Relaxed structures from a DFT study of Ta at the Σ7 (0001) twist grain boundary in hcp Ru

They can include metastable forms and reference structures, such as a clean host or a free molecule. Learned potentials proposed many of the starting structures, and made any amorphous part.

A slab (Ru251Ta), relaxed in r2SCAN with the first 42 atoms held:
252
Lattice="12.3917 0 0 -6.1959 10.7316 0 0 0 36.44" pbc="T T F"
Ru -0.404 1.616 17.037
Ru 4.999 2.562 17.022
Ru 7.678 3.186 17.038
Ru 5.791 5.193 17.037
Ru -1.197 6.139 17.022
Ru 1.482 6.764 17.038
Ru -0.404 8.771 17.037
Ru 4.999 9.717 17.022
Ru -4.714 10.341 17.038
Ru 4.094 0.047 17.108
Ru 6.776 0.592 17.065
Ru 9.41 1.075 17.054
Ru 2.312 2.092 17.068
Ru 10.29 3.625 17.108
Ru 0.58 4.17 17.065
Ru 3.214 4.652 17.054
Ru 8.508 5.67 17.068
Ru 4.094 7.202 17.108
Ru 6.776 7.747 17.065
Ru -2.982 8.229 17.054
Ru 2.312 9.247 17.068
Ru 2.089 3.521 19.33
Ru 8.285 7.098 19.33
Ru 2.089 10.676 19.33
Ru 5.636 0.456 19.384
Ru 2.968 0.955 19.371
Ru 0.403 1.478 19.4
Ru 10.098 1.994 19.373
Ru 7.394 2.418 19.402
Ru 4.719 3.048 19.416
Ru -0.56 4.034 19.384
Ru 9.164 4.532 19.371
Ru 6.599 5.055 19.4
Ru 3.901 5.571 19.373
Ru 1.198 5.995 19.402
Ru -1.477 6.625 19.416
Ru 5.636 7.611 19.384
Ru 2.968 8.11 19.371
Ru 0.403 8.633 19.4
Ru -2.294 9.148 19.373
Ru -4.998 9.573 19.402
Ru 4.719 10.202 19.416
Ru 8.222 0.065 6.5
Ru 10.877 0.575 6.503
Ru 1.142 1.09 6.503
Ru 3.797 1.6 6.502
Ru 6.454 2.109 6.503
Ru 9.107 2.62 6.502
Ru -0.626 3.131 6.502
Ru 2.027 3.642 6.5
Ru 4.681 4.153 6.503
Ru 7.338 4.667 6.503
Ru -2.399 5.177 6.502
Ru 0.258 5.686 6.503
Ru 2.911 6.197 6.502
Ru 5.569 6.708 6.502
Ru -4.169 7.22 6.5
Ru -1.515 7.73 6.503
Ru 1.142 8.244 6.503
Ru 3.797 8.755 6.502
Ru 6.454 9.263 6.503
Ru -3.285 9.774 6.502
Ru -0.627 10.285 6.502
Ru 4.093 0.066 8.548
Ru 6.748 0.577 8.547
Ru 9.405 1.089 8.546
Ru -0.333 1.599 8.545
Ru 2.324 2.11 8.547
Ru 4.978 2.621 8.544
Ru 7.634 3.132 8.545
Ru -2.103 3.643 8.548
Ru 0.552 4.155 8.547
Ru 3.209 4.666 8.546
Ru 5.863 5.176 8.545
Ru 8.519 5.687 8.547
Ru -1.218 6.199 8.544
Ru 1.438 6.71 8.545
Ru 4.093 7.22 8.548
Ru 6.748 7.732 8.547
Ru -2.987 8.244 8.546
Ru -0.332 8.753 8.545
Ru 2.324 9.264 8.547
Ru 4.978 9.776 8.544
Ru -4.758 10.287 8.545
Ru 8.224 0.065 10.673
Ru 10.878 0.577 10.686
Ru 1.143 1.087 10.684
Ru 3.797 1.597 10.679
Ru 6.453 2.109 10.685
Ru 9.11 2.62 10.68
Ru -0.628 3.132 10.679
Ru 2.028 3.642 10.672
Ru 4.683 4.154 10.686
Ru 7.339 4.664 10.684
Ru -2.399 5.174 10.679
Ru 0.257 5.686 10.685
Ru 2.914 6.197 10.68
Ru 5.567 6.71 10.679
Ru -4.168 7.219 10.672
Ru -1.513 7.732 10.686
Ru 1.144 8.241 10.684
Ru 3.797 8.752 10.679
Ru 6.453 9.263 10.685
Ru -3.282 9.774 10.68
Ru -0.628 10.287 10.679
Ru 4.096 0.063 12.846
Ru 6.751 0.576 12.834
Ru 9.403 1.088 12.837
Ru -0.338 1.599 12.832
Ru 2.325 2.108 12.836
Ru 4.983 2.615 12.83
Ru 7.637 3.139 12.832
Ru -2.1 3.641 12.846
Ru 0.555 4.153 12.835
Ru 3.207 4.665 12.837
Ru 5.857 5.176 12.832
Ru 8.521 5.686 12.836
Ru -1.213 6.192 12.83
Ru 1.441 6.716 12.832
Ru 4.096 7.218 12.846
Ru 6.751 7.73 12.834
Ru -2.989 8.242 12.837
Ru -0.338 8.753 12.832
Ru 2.325 9.263 12.836
Ru 4.983 9.769 12.83
Ru -4.755 10.293 12.832
Ru 8.224 0.059 14.925
Ru 2.028 3.636 14.925
Ru 8.224 7.213 14.925
Ru 10.87 0.562 14.966
Ru 1.134 1.104 14.961
Ru 3.792 1.588 14.961
Ru 6.475 2.106 14.961
Ru 9.116 2.618 14.969
Ru -0.623 3.141 14.962
Ru 4.674 4.139 14.966
Ru 7.33 4.681 14.961
Ru -2.404 5.165 14.961
Ru 0.279 5.683 14.961
Ru 2.92 6.195 14.969
Ru 5.573 6.719 14.962
Ru -1.522 7.716 14.966
Ru 1.134 8.258 14.961
Ru 3.792 8.742 14.961
Ru 6.475 9.261 14.961
Ru -3.276 9.772 14.969
Ru -0.623 10.296 14.962
Ru 1.524 0.43 21.478
Ru 11.258 0.977 21.478
Ru 8.607 1.467 21.477
Ru 5.921 1.978 21.472
Ru 3.272 2.489 21.479
Ru 0.629 3.008 21.481
Ru 10.359 3.514 21.514
Ru 7.72 4.007 21.477
Ru 5.062 4.555 21.476
Ru 2.409 5.045 21.478
Ru -0.274 5.557 21.473
Ru -2.924 6.067 21.476
Ru 6.825 6.585 21.469
Ru 4.163 7.092 21.513
Ru 1.523 7.584 21.477
Ru -1.133 8.132 21.477
Ru -3.787 8.621 21.477
Ru 5.922 9.133 21.471
Ru 3.271 9.645 21.478
Ru 0.63 10.163 21.469
Ru -2.033 10.67 21.514
Ru 5.644 0.443 23.604
Ru 2.989 0.961 23.606
Ru 0.342 1.466 23.607
Ru 10.072 1.982 23.607
Ru 7.412 2.484 23.607
Ru 4.759 3.006 23.608
Ru 2.103 3.516 23.593
Ru -0.553 4.022 23.602
Ru 9.184 4.536 23.601
Ru 6.537 5.043 23.605
Ru 3.875 5.559 23.603
Ru 1.216 6.061 23.611
Ru -1.439 6.588 23.608
Ru -4.092 7.092 23.591
Ru 5.643 7.6 23.601
Ru 2.989 8.114 23.602
Ru 0.342 8.623 23.609
Ru -2.321 9.136 23.604
Ru -4.979 9.638 23.605
Ru 4.754 10.161 23.608
Ru 2.102 10.669 23.595
Ru 1.521 0.449 25.745
Ru 11.243 0.961 25.746
Ru -0.251 5.559 25.744
Ru 5.939 9.136 25.75
Ru 8.599 1.47 25.767
Ru 5.943 1.977 25.754
Ru 3.282 2.484 25.752
Ru 0.628 3.003 25.778
Ru 10.363 3.506 25.758
Ru 7.708 4.025 25.753
Ru 5.052 4.534 25.751
Ru 2.393 5.051 25.751
Ru -2.911 6.067 25.757
Ru 6.825 6.581 25.755
Ru 4.169 7.092 25.764
Ru 1.513 7.599 25.762
Ru -1.142 8.116 25.756
Ru -3.795 8.621 25.758
Ru 3.279 9.644 25.762
Ru 0.629 10.158 25.765
Ru -2.03 10.671 25.773
Ru 5.644 0.445 27.896
Ru 2.987 0.962 27.91
Ru 0.337 1.468 27.901
Ru 10.077 1.979 27.91
Ru 7.421 2.491 27.892
Ru 4.765 2.999 27.887
Ru 2.105 3.515 27.896
Ru -0.549 4.024 27.899
Ru 9.183 4.537 27.883
Ru 6.526 5.047 27.884
Ru 3.877 5.557 27.884
Ru 1.216 6.063 27.912
Ru -1.436 6.584 27.888
Ru -4.09 7.086 27.88
Ru 5.649 7.603 27.883
Ru 2.988 8.108 27.89
Ru 0.337 8.622 27.897
Ru -2.324 9.136 27.89
Ru -4.977 9.641 27.886
Ru 4.757 10.152 27.887
Ru 2.105 10.67 27.893
Ru 5.934 1.967 29.939
Ru 7.715 4.033 29.935
Ru 5.048 4.537 29.927
Ru -2.906 6.061 29.928
Ru 6.824 6.579 29.931
Ru 4.176 7.081 29.938
Ru -1.128 8.118 29.94
Ru -3.805 8.623 29.937
Ru 5.942 9.139 29.926
Ru 3.278 9.655 29.942
Ru 0.629 10.156 29.939
Ru 1.542 0.395 29.953
Ru 11.21 0.922 29.954
Ru 8.603 1.475 29.952
Ru 3.339 2.475 29.955
Ta 0.627 3 30.022
Ru 10.309 3.516 29.955
Ru 2.43 5.095 29.954
Ru -0.271 5.612 29.955
Ru 1.515 7.593 29.95
Ru -2.034 10.672 29.953

A slab (Ru251Ta), relaxed in r2SCAN with the first 42 atoms held:
252
Lattice="12.3917 0 0 -6.1959 10.7316 0 0 0 36.44" pbc="T T F"
Ru -0.404 1.616 17.037
Ru 4.999 2.562 17.022
Ru 7.678 3.186 17.038
Ru 5.791 5.193 17.037
Ru -1.197 6.139 17.022
Ru 1.482 6.764 17.038
Ru -0.404 8.771 17.037
Ru 4.999 9.717 17.022
Ru -4.714 10.341 17.038
Ru 4.094 0.047 17.108
Ru 6.776 0.592 17.065
Ru 9.41 1.075 17.054
Ru 2.312 2.092 17.068
Ru 10.29 3.625 17.108
Ru 0.58 4.17 17.065
Ru 3.214 4.652 17.054
Ru 8.508 5.67 17.068
Ru 4.094 7.202 17.108
Ru 6.776 7.747 17.065
Ru -2.982 8.229 17.054
Ru 2.312 9.247 17.068
Ru 2.089 3.521 19.33
Ru 8.285 7.098 19.33
Ru 2.089 10.676 19.33
Ru 5.636 0.456 19.384
Ru 2.968 0.955 19.371
Ru 0.403 1.478 19.4
Ru 10.098 1.994 19.373
Ru 7.394 2.418 19.402
Ru 4.719 3.048 19.416
Ru -0.56 4.034 19.384
Ru 9.164 4.532 19.371
Ru 6.599 5.055 19.4
Ru 3.901 5.571 19.373
Ru 1.198 5.995 19.402
Ru -1.477 6.625 19.416
Ru 5.636 7.611 19.384
Ru 2.968 8.11 19.371
Ru 0.403 8.633 19.4
Ru -2.294 9.148 19.373
Ru -4.998 9.573 19.402
Ru 4.719 10.202 19.416
Ru 8.222 0.067 6.501
Ru 10.876 0.577 6.504
Ru 1.142 1.091 6.503
Ru 3.797 1.601 6.503
Ru 6.454 2.11 6.504
Ru 9.106 2.621 6.502
Ru -0.627 3.132 6.502
Ru 2.026 3.644 6.501
Ru 4.681 4.154 6.504
Ru 7.337 4.668 6.503
Ru -2.399 5.179 6.503
Ru 0.258 5.687 6.504
Ru 2.91 6.198 6.502
Ru 5.569 6.71 6.502
Ru -4.17 7.221 6.501
Ru -1.515 7.731 6.504
Ru 1.142 8.245 6.503
Ru 3.796 8.756 6.503
Ru 6.454 9.264 6.504
Ru -3.286 9.775 6.502
Ru -0.627 10.287 6.502
Ru 4.093 0.067 8.549
Ru 6.748 0.579 8.547
Ru 9.404 1.09 8.546
Ru -0.333 1.6 8.545
Ru 2.323 2.111 8.547
Ru 4.978 2.623 8.545
Ru 7.634 3.133 8.545
Ru -2.103 3.644 8.549
Ru 0.552 4.156 8.547
Ru 3.208 4.668 8.546
Ru 5.863 5.178 8.545
Ru 8.519 5.688 8.547
Ru -1.218 6.2 8.545
Ru 1.438 6.711 8.545
Ru 4.093 7.221 8.549
Ru 6.748 7.733 8.547
Ru -2.987 8.245 8.546
Ru -0.333 8.755 8.545
Ru 2.323 9.265 8.547
Ru 4.978 9.777 8.545
Ru -4.758 10.288 8.545
Ru 8.223 0.066 10.673
Ru 10.878 0.578 10.687
Ru 1.143 1.088 10.684
Ru 3.797 1.598 10.679
Ru 6.453 2.109 10.685
Ru 9.11 2.621 10.68
Ru -0.629 3.133 10.679
Ru 2.027 3.643 10.673
Ru 4.682 4.155 10.687
Ru 7.339 4.665 10.684
Ru -2.399 5.175 10.679
Ru 0.257 5.687 10.685
Ru 2.914 6.198 10.68
Ru 5.567 6.71 10.679
Ru -4.168 7.22 10.673
Ru -1.513 7.733 10.687
Ru 1.143 8.242 10.684
Ru 3.797 8.753 10.679
Ru 6.453 9.264 10.685
Ru -3.282 9.775 10.68
Ru -0.629 10.288 10.679
Ru 4.095 0.064 12.846
Ru 6.751 0.577 12.835
Ru 9.402 1.088 12.837
Ru -0.338 1.599 12.832
Ru 2.325 2.109 12.836
Ru 4.983 2.616 12.831
Ru 7.637 3.14 12.832
Ru -2.1 3.641 12.846
Ru 0.555 4.154 12.835
Ru 3.207 4.665 12.837
Ru 5.857 5.176 12.832
Ru 8.521 5.686 12.836
Ru -1.212 6.193 12.83
Ru 1.441 6.717 12.832
Ru 4.096 7.218 12.846
Ru 6.751 7.731 12.835
Ru -2.989 8.242 12.837
Ru -0.338 8.754 12.832
Ru 2.325 9.263 12.836
Ru 4.983 9.77 12.83
Ru -4.755 10.294 12.832
Ru 8.224 0.059 14.926
Ru 2.028 3.636 14.925
Ru 8.224 7.214 14.926
Ru 10.87 0.562 14.966
Ru 1.134 1.104 14.961
Ru 3.792 1.588 14.961
Ru 6.475 2.107 14.961
Ru 9.115 2.618 14.968
Ru -0.623 3.142 14.962
Ru 4.674 4.139 14.966
Ru 7.33 4.681 14.961
Ru -2.404 5.165 14.961
Ru 0.279 5.684 14.961
Ru 2.92 6.195 14.969
Ru 5.573 6.719 14.962
Ru -1.522 7.716 14.966
Ru 1.134 8.259 14.961
Ru 3.792 8.743 14.961
Ru 6.475 9.261 14.961
Ru -3.276 9.773 14.969
Ru -0.623 10.296 14.961
Ru 1.523 0.429 21.482
Ru 11.257 0.976 21.475
Ru 8.605 1.466 21.477
Ru 5.923 1.977 21.47
Ru 3.271 2.492 21.481
Ru 0.632 3.008 21.473
Ru 10.357 3.515 21.51
Ru 7.719 4.007 21.477
Ru 5.064 4.554 21.482
Ru 2.409 5.042 21.481
Ru -0.275 5.556 21.476
Ru -2.924 6.068 21.478
Ru 6.826 6.585 21.47
Ru 4.165 7.095 21.51
Ru 1.524 7.586 21.475
Ru -1.133 8.131 21.476
Ru -3.786 8.62 21.477
Ru 5.922 9.132 21.472
Ru 3.272 9.645 21.478
Ru 0.63 10.162 21.47
Ru -2.031 10.667 21.51
Ru 5.645 0.442 23.6
Ru 2.987 0.954 23.592
Ru 0.342 1.459 23.597
Ru 10.069 1.981 23.602
Ru 7.415 2.483 23.607
Ru 4.763 3.011 23.598
Ru 2.104 3.514 23.617
Ru -0.556 4.025 23.591
Ru 9.183 4.536 23.603
Ru 6.538 5.043 23.608
Ru 3.88 5.559 23.594
Ru 1.209 6.065 23.596
Ru -1.439 6.585 23.61
Ru -4.092 7.091 23.596
Ru 5.645 7.601 23.603
Ru 2.99 8.115 23.601
Ru 0.341 8.623 23.607
Ru -2.319 9.133 23.605
Ru -4.98 9.637 23.608
Ru 4.755 10.16 23.609
Ru 2.103 10.669 23.594
Ru 3.3 2.475 25.737
Ru 0.608 2.994 25.736
Ru 2.403 5.067 25.737
Ru 1.516 0.455 25.758
Ru 11.248 0.957 25.756
Ru 8.602 1.467 25.763
Ru 5.941 1.978 25.755
Ru -2.029 3.514 25.767
Ru 7.707 4.022 25.758
Ru 5.045 4.532 25.757
Ru -0.25 5.55 25.755
Ru -2.914 6.067 25.762
Ru 6.825 6.58 25.76
Ru 4.171 7.09 25.767
Ru 1.514 7.603 25.757
Ru -1.139 8.11 25.756
Ru -3.796 8.621 25.762
Ru 5.94 9.136 25.755
Ru 3.279 9.639 25.763
Ru 0.626 10.163 25.761
Ru -2.027 10.664 25.767
Ru 5.647 0.442 27.898
Ru 2.992 0.931 27.904
Ru 0.326 1.442 27.905
Ru 10.069 1.979 27.897
Ru 7.422 2.483 27.899
Ru 4.787 3.005 27.906
Ta 2.105 3.511 27.941
Ru -0.573 4.032 27.905
Ru 9.18 4.535 27.894
Ru 6.531 5.043 27.894
Ru 3.896 5.57 27.904
Ru 1.203 6.086 27.906
Ru -1.434 6.578 27.894
Ru -4.091 7.088 27.885
Ru 5.651 7.604 27.895
Ru 2.992 8.112 27.897
Ru 0.337 8.63 27.899
Ru -2.318 9.126 27.894
Ru -4.977 9.644 27.893
Ru 4.753 10.152 27.899
Ru 2.105 10.666 27.892
Ru 1.517 0.434 29.943
Ru 11.243 0.946 29.943
Ru 8.602 1.465 29.946
Ru 5.954 1.976 29.943
Ru 10.349 3.524 29.946
Ru 7.705 4.023 29.94
Ru 5.064 4.542 29.943
Ru -0.267 5.559 29.943
Ru -2.911 6.071 29.939
Ru 6.829 6.576 29.94
Ru 4.189 7.096 29.946
Ru 1.51 7.612 29.944
Ru -1.137 8.106 29.94
Ru -3.799 8.62 29.939
Ru 5.944 9.138 29.94
Ru 3.278 9.641 29.945
Ru 0.63 10.163 29.946
Ru -2.03 10.645 29.946
Ru 3.316 2.466 29.985
Ru 0.594 2.985 29.985
Ru 2.405 5.083 29.984
